Relaxed structures from a DFT study of CH4 adsorbed on hydroxylated monoclinic HfO2(001), with 7.6 bridging OH per nm²

They can include metastable forms and reference structures, such as a clean host or a free molecule. Learned potentials proposed many of the starting structures, and made any amorphous part.

A slab (CH20Hf32O72), relaxed in r2SCAN+rVV10 with the first 36 atoms held:
125
Lattice="10.179 0 0 0 10.3684 0 0 0 28" pbc="T T F"
H 3.292 1.962 5
H 8.381 1.962 5.001
H 3.289 7.146 5
H 8.379 7.145 5
O 3.831 1.323 5.473
O 8.92 1.323 5.473
O 3.829 6.508 5.472
O 8.919 6.507 5.472
H 0.565 0.193 5.641
H 5.654 0.192 5.641
H 0.564 5.377 5.64
H 5.653 5.374 5.643
O 4.339 3.885 5.775
O 9.429 3.885 5.775
O 4.34 9.069 5.774
O 9.429 9.069 5.774
O 1.188 0.791 6.1
O 6.277 0.791 6.099
O 1.187 5.975 6.099
O 6.276 5.973 6.1
Hf 2.993 4.966 6.691
Hf 8.083 4.966 6.691
Hf 2.994 10.15 6.691
Hf 8.083 10.15 6.691
Hf 5.069 2.405 6.925
Hf 10.159 2.406 6.925
Hf 5.069 7.59 6.924
Hf 10.158 7.59 6.924
O 1.733 3.438 7.218
O 6.823 3.437 7.218
O 1.733 8.621 7.218
O 6.823 8.621 7.218
O 3.591 1.225 8.029
O 8.681 1.225 8.029
O 3.591 6.409 8.028
O 8.681 6.409 8.028
O 4.034 3.887 8.313
O 9.123 3.887 8.312
O 4.034 9.071 8.312
O 9.123 9.072 8.313
O 0.815 1.643 8.835
O 5.905 1.642 8.834
O 0.815 6.827 8.834
O 5.904 6.827 8.834
Hf 2.463 2.772 9.203
Hf 7.552 2.771 9.203
Hf 2.463 7.955 9.202
Hf 7.552 7.955 9.203
Hf 4.7 0.217 9.656
Hf 9.789 0.218 9.656
Hf 4.699 5.402 9.655
Hf 9.789 5.402 9.655
O 1.296 4.257 9.948
O 6.386 4.257 9.948
O 1.297 9.442 9.947
O 6.387 9.441 9.949
O 3.13 1.327 10.597
O 8.219 1.327 10.597
O 3.129 6.511 10.597
O 8.219 6.511 10.597
O 3.622 3.839 10.878
O 8.712 3.838 10.877
O 3.623 9.023 10.877
O 8.712 9.023 10.879
O 0.362 0.904 11.534
O 5.453 0.905 11.533
O 0.362 6.088 11.534
O 5.452 6.09 11.532
Hf 2.055 4.948 11.821
Hf 7.145 4.949 11.82
Hf 2.055 10.132 11.819
Hf 7.146 10.133 11.822
Hf 4.286 2.399 12.273
Hf 9.378 2.401 12.273
Hf 4.289 7.585 12.273
Hf 9.377 7.584 12.274
O 0.86 3.508 12.629
O 5.946 3.512 12.627
O 0.861 8.691 12.625
O 5.95 8.694 12.63
O 2.709 1.281 13.169
O 7.804 1.283 13.17
O 2.714 6.465 13.171
O 7.8 6.467 13.172
O 3.172 3.946 13.442
O 8.261 3.949 13.436
O 3.172 9.13 13.438
O 8.264 9.135 13.445
O 4.998 1.757 14.265
O 10.087 1.761 14.276
O 5.002 6.941 14.274
O 10.09 6.942 14.271
Hf 1.678 2.76 14.546
Hf 6.766 2.761 14.541
Hf 1.678 7.944 14.542
Hf 6.769 7.946 14.548
Hf 3.75 0.212 14.788
Hf 8.834 0.218 14.798
Hf 3.747 5.398 14.792
Hf 8.835 5.398 14.791
O 0.485 4.406 15.335
O 5.57 4.396 15.342
O 0.483 9.582 15.329
O 5.572 9.582 15.339
O 2.406 1.291 15.715
O 7.455 1.278 15.709
O 2.395 6.474 15.717
O 7.49 6.477 15.72
H 1.107 5.023 15.774
H 6.191 5.001 15.796
H 1.102 10.194 15.778
H 6.194 10.204 15.774
O 2.917 3.847 16
O 8.013 3.84 15.988
O 2.919 9.031 15.995
O 8.013 9.034 16.003
H 3.456 3.202 16.464
H 8.546 3.212 16.483
H 3.453 8.388 16.467
H 8.55 8.388 16.468
H 0.187 2.732 17.583
H 9.125 1.435 17.663
H 0.689 1.052 17.817
C 10.09 1.78 18.039
H 10.013 1.913 19.117

A slab (CH20Hf32O72), relaxed in r2SCAN+rVV10 with the first 36 atoms held:
125
Lattice="10.179 0 0 0 10.3684 0 0 0 28" pbc="T T F"
H 3.292 1.962 5
H 8.381 1.962 5.001
H 3.289 7.146 5
H 8.379 7.145 5
O 3.831 1.323 5.473
O 8.92 1.323 5.473
O 3.829 6.508 5.472
O 8.919 6.507 5.472
H 0.565 0.193 5.641
H 5.654 0.192 5.641
H 0.564 5.377 5.64
H 5.653 5.374 5.643
O 4.339 3.885 5.775
O 9.429 3.885 5.775
O 4.34 9.069 5.774
O 9.429 9.069 5.774
O 1.188 0.791 6.1
O 6.277 0.791 6.099
O 1.187 5.975 6.099
O 6.276 5.973 6.1
Hf 2.993 4.966 6.691
Hf 8.083 4.966 6.691
Hf 2.994 10.15 6.691
Hf 8.083 10.15 6.691
Hf 5.069 2.405 6.925
Hf 10.159 2.406 6.925
Hf 5.069 7.59 6.924
Hf 10.158 7.59 6.924
O 1.733 3.438 7.218
O 6.823 3.437 7.218
O 1.733 8.621 7.218
O 6.823 8.621 7.218
O 3.591 1.225 8.029
O 8.681 1.225 8.029
O 3.591 6.409 8.028
O 8.681 6.409 8.028
O 4.034 3.887 8.313
O 9.123 3.887 8.312
O 4.034 9.071 8.312
O 9.123 9.072 8.313
O 0.815 1.643 8.835
O 5.905 1.642 8.834
O 0.815 6.827 8.834
O 5.904 6.827 8.834
Hf 2.463 2.771 9.203
Hf 7.552 2.771 9.202
Hf 2.463 7.955 9.202
Hf 7.552 7.955 9.203
Hf 4.7 0.217 9.656
Hf 9.789 0.218 9.656
Hf 4.699 5.402 9.655
Hf 9.789 5.402 9.655
O 1.297 4.257 9.948
O 6.386 4.258 9.947
O 1.298 9.443 9.946
O 6.387 9.442 9.949
O 3.13 1.327 10.597
O 8.219 1.327 10.597
O 3.129 6.511 10.597
O 8.219 6.511 10.597
O 3.622 3.839 10.878
O 8.712 3.838 10.877
O 3.623 9.023 10.877
O 8.712 9.023 10.879
O 0.362 0.904 11.534
O 5.453 0.905 11.533
O 0.362 6.088 11.534
O 5.453 6.09 11.532
Hf 2.055 4.948 11.821
Hf 7.145 4.949 11.819
Hf 2.055 10.132 11.819
Hf 7.146 10.133 11.822
Hf 4.286 2.399 12.273
Hf 9.378 2.401 12.273
Hf 4.29 7.584 12.273
Hf 9.377 7.584 12.274
O 0.86 3.508 12.629
O 5.947 3.512 12.627
O 0.861 8.69 12.624
O 5.951 8.694 12.629
O 2.709 1.28 13.169
O 7.804 1.283 13.171
O 2.714 6.464 13.171
O 7.8 6.467 13.171
O 3.172 3.946 13.443
O 8.261 3.949 13.437
O 3.173 9.129 13.438
O 8.264 9.134 13.445
O 4.998 1.757 14.264
O 10.087 1.761 14.277
O 5.002 6.941 14.273
O 10.09 6.941 14.269
Hf 1.677 2.76 14.547
Hf 6.766 2.761 14.541
Hf 1.678 7.943 14.54
Hf 6.769 7.946 14.548
Hf 3.75 0.212 14.787
Hf 8.833 0.218 14.798
Hf 3.747 5.398 14.792
Hf 8.835 5.398 14.79
O 0.485 4.407 15.334
O 5.569 4.395 15.342
O 0.483 9.58 15.328
O 5.572 9.583 15.338
O 2.407 1.292 15.716
O 7.455 1.279 15.709
O 2.395 6.474 15.717
O 7.491 6.479 15.72
H 1.107 5.023 15.775
H 6.191 4.998 15.799
H 1.102 10.188 15.781
H 6.193 10.205 15.773
O 2.916 3.849 16.001
O 8.013 3.84 15.988
O 2.918 9.032 15.995
O 8.013 9.035 16.004
H 3.453 3.203 16.466
H 8.547 3.214 16.483
H 3.448 8.388 16.47
H 8.549 8.389 16.469
H 0.687 1.124 17.722
H 9.104 1.464 17.676
H 0.126 2.799 17.685
C 10.075 1.797 18.048
H 10.04 1.811 19.136

A slab (CH20Hf32O72), relaxed in r2SCAN+rVV10 with the first 36 atoms held:
125
Lattice="10.179 0 0 0 10.3684 0 0 0 28" pbc="T T F"
H 3.292 1.962 5
H 8.381 1.962 5.001
H 3.289 7.146 5
H 8.379 7.145 5
O 3.831 1.323 5.473
O 8.92 1.323 5.473
O 3.829 6.508 5.472
O 8.919 6.507 5.472
H 0.565 0.193 5.641
H 5.654 0.192 5.641
H 0.564 5.377 5.64
H 5.653 5.374 5.643
O 4.339 3.885 5.775
O 9.429 3.885 5.775
O 4.34 9.069 5.774
O 9.429 9.069 5.774
O 1.188 0.791 6.1
O 6.277 0.791 6.099
O 1.187 5.975 6.099
O 6.276 5.973 6.1
Hf 2.993 4.966 6.691
Hf 8.083 4.966 6.691
Hf 2.994 10.15 6.691
Hf 8.083 10.15 6.691
Hf 5.069 2.405 6.925
Hf 10.159 2.406 6.925
Hf 5.069 7.59 6.924
Hf 10.158 7.59 6.924
O 1.733 3.438 7.218
O 6.823 3.437 7.218
O 1.733 8.621 7.218
O 6.823 8.621 7.218
O 3.591 1.225 8.029
O 8.681 1.225 8.029
O 3.591 6.409 8.028
O 8.681 6.409 8.028
O 4.034 3.887 8.313
O 9.123 3.887 8.312
O 4.034 9.071 8.312
O 9.123 9.071 8.313
O 0.815 1.643 8.835
O 5.905 1.642 8.834
O 0.815 6.826 8.834
O 5.904 6.827 8.834
Hf 2.463 2.771 9.203
Hf 7.552 2.771 9.202
Hf 2.463 7.955 9.202
Hf 7.552 7.955 9.203
Hf 4.7 0.217 9.656
Hf 9.789 0.218 9.656
Hf 4.699 5.402 9.655
Hf 9.789 5.402 9.655
O 1.296 4.257 9.949
O 6.386 4.257 9.947
O 1.297 9.442 9.947
O 6.387 9.441 9.949
O 3.13 1.327 10.597
O 8.219 1.327 10.597
O 3.129 6.511 10.597
O 8.219 6.511 10.597
O 3.621 3.839 10.878
O 8.712 3.838 10.877
O 3.623 9.023 10.877
O 8.712 9.023 10.879
O 0.362 0.905 11.534
O 5.453 0.905 11.533
O 0.362 6.089 11.533
O 5.452 6.09 11.532
Hf 2.055 4.948 11.821
Hf 7.144 4.949 11.819
Hf 2.055 10.131 11.82
Hf 7.146 10.133 11.822
Hf 4.285 2.398 12.273
Hf 9.377 2.401 12.273
Hf 4.29 7.584 12.274
Hf 9.377 7.583 12.274
O 0.859 3.51 12.63
O 5.946 3.511 12.627
O 0.86 8.691 12.625
O 5.951 8.694 12.629
O 2.708 1.28 13.17
O 7.804 1.283 13.17
O 2.714 6.464 13.171
O 7.8 6.467 13.171
O 3.171 3.945 13.443
O 8.26 3.948 13.436
O 3.172 9.129 13.439
O 8.264 9.134 13.445
O 4.998 1.757 14.264
O 10.087 1.76 14.277
O 5.002 6.941 14.273
O 10.091 6.938 14.269
Hf 1.677 2.762 14.548
Hf 6.765 2.76 14.54
Hf 1.678 7.942 14.541
Hf 6.769 7.946 14.548
Hf 3.749 0.212 14.788
Hf 8.834 0.218 14.799
Hf 3.748 5.398 14.792
Hf 8.835 5.397 14.79
O 0.483 4.403 15.339
O 5.57 4.396 15.341
O 0.48 9.575 15.331
O 5.57 9.582 15.338
O 2.408 1.296 15.718
O 7.454 1.277 15.708
O 2.397 6.475 15.717
O 7.49 6.477 15.72
H 1.104 5.015 15.785
H 6.191 5.001 15.796
H 1.101 10.175 15.791
H 6.192 10.204 15.773
O 8.014 3.838 15.988
O 2.917 3.851 16.002
O 2.915 9.033 15.995
O 8.011 9.035 16.004
H 3.452 3.204 16.466
H 8.553 3.209 16.474
H 3.445 8.391 16.473
H 8.55 8.389 16.467
H 0.675 1.358 17.536
H 9.066 1.448 17.711
H 10.09 2.89 17.99
C 10.027 1.806 18.086
H 10.111 1.54 19.137

A slab (CH20Hf32O72), relaxed in r2SCAN+rVV10 with the first 36 atoms held:
125
Lattice="10.179 0 0 0 10.3684 0 0 0 28" pbc="T T F"
H 3.292 1.962 5
H 8.381 1.962 5.001
H 3.289 7.146 5
H 8.379 7.145 5
O 3.831 1.323 5.473
O 8.92 1.323 5.473
O 3.829 6.508 5.472
O 8.919 6.507 5.472
H 0.565 0.193 5.641
H 5.654 0.192 5.641
H 0.564 5.377 5.64
H 5.653 5.374 5.643
O 4.339 3.885 5.775
O 9.429 3.885 5.775
O 4.34 9.069 5.774
O 9.429 9.069 5.774
O 1.188 0.791 6.1
O 6.277 0.791 6.099
O 1.187 5.975 6.099
O 6.276 5.973 6.1
Hf 2.993 4.966 6.691
Hf 8.083 4.966 6.691
Hf 2.994 10.15 6.691
Hf 8.083 10.15 6.691
Hf 5.069 2.405 6.925
Hf 10.159 2.406 6.925
Hf 5.069 7.59 6.924
Hf 10.158 7.59 6.924
O 1.733 3.438 7.218
O 6.823 3.437 7.218
O 1.733 8.621 7.218
O 6.823 8.621 7.218
O 3.591 1.225 8.029
O 8.681 1.225 8.029
O 3.591 6.409 8.028
O 8.681 6.409 8.028
O 4.033 3.887 8.314
O 9.123 3.887 8.313
O 4.034 9.071 8.312
O 9.123 9.072 8.312
O 0.815 1.643 8.834
O 5.905 1.642 8.833
O 0.815 6.827 8.834
O 5.904 6.826 8.834
Hf 2.462 2.772 9.204
Hf 7.552 2.771 9.202
Hf 2.462 7.956 9.202
Hf 7.552 7.955 9.202
Hf 4.699 0.218 9.655
Hf 9.789 0.218 9.655
Hf 4.699 5.402 9.655
Hf 9.79 5.402 9.656
O 6.386 4.257 9.948
O 1.297 9.442 9.947
O 6.385 9.441 9.948
O 1.298 4.258 9.95
O 3.129 1.327 10.598
O 8.219 1.327 10.597
O 3.129 6.511 10.597
O 8.22 6.511 10.597
O 3.622 3.839 10.882
O 8.712 3.839 10.878
O 3.622 9.023 10.877
O 8.71 9.024 10.876
O 0.362 0.906 11.533
O 5.452 0.907 11.532
O 0.363 6.088 11.533
O 5.453 6.09 11.532
Hf 2.057 4.949 11.824
Hf 7.143 4.946 11.82
Hf 2.055 10.133 11.82
Hf 7.144 10.133 11.819
Hf 4.286 2.399 12.275
Hf 9.379 2.401 12.273
Hf 4.288 7.584 12.273
Hf 9.375 7.583 12.271
O 0.863 3.509 12.629
O 5.948 3.508 12.628
O 0.856 8.695 12.624
O 5.947 8.697 12.629
O 2.71 1.283 13.173
O 7.803 1.28 13.17
O 2.715 6.468 13.171
O 7.796 6.464 13.169
O 8.261 3.945 13.439
O 3.17 9.133 13.437
O 8.261 9.131 13.439
O 3.176 3.952 13.451
O 5.003 1.749 14.268
O 10.091 1.758 14.273
O 4.998 6.943 14.273
O 10.083 6.943 14.264
Hf 1.678 2.764 14.549
Hf 6.768 2.757 14.541
Hf 1.672 7.945 14.538
Hf 6.769 7.946 14.542
Hf 3.745 0.211 14.791
Hf 8.836 0.215 14.79
Hf 3.743 5.406 14.806
Hf 8.833 5.399 14.79
O 0.478 4.401 15.337
O 5.567 4.382 15.335
O 0.479 9.581 15.34
O 5.568 9.577 15.345
O 2.402 1.294 15.72
O 7.489 1.293 15.718
O 2.356 6.461 15.705
O 7.495 6.485 15.718
H 1.1 5.027 15.766
H 6.178 4.967 15.826
H 1.1 10.185 15.797
H 6.188 10.18 15.802
O 2.917 3.85 16.011
O 8.003 3.851 15.998
O 2.918 9.022 15.992
O 8.006 9.037 15.998
H 3.463 3.191 16.448
H 8.537 3.208 16.47
H 3.451 8.386 16.476
H 8.541 8.387 16.46
H 5.127 6.927 17.078
H 4.19 5.556 17.761
C 4.722 6.48 17.988
H 4.027 7.173 18.46
H 5.556 6.271 18.654
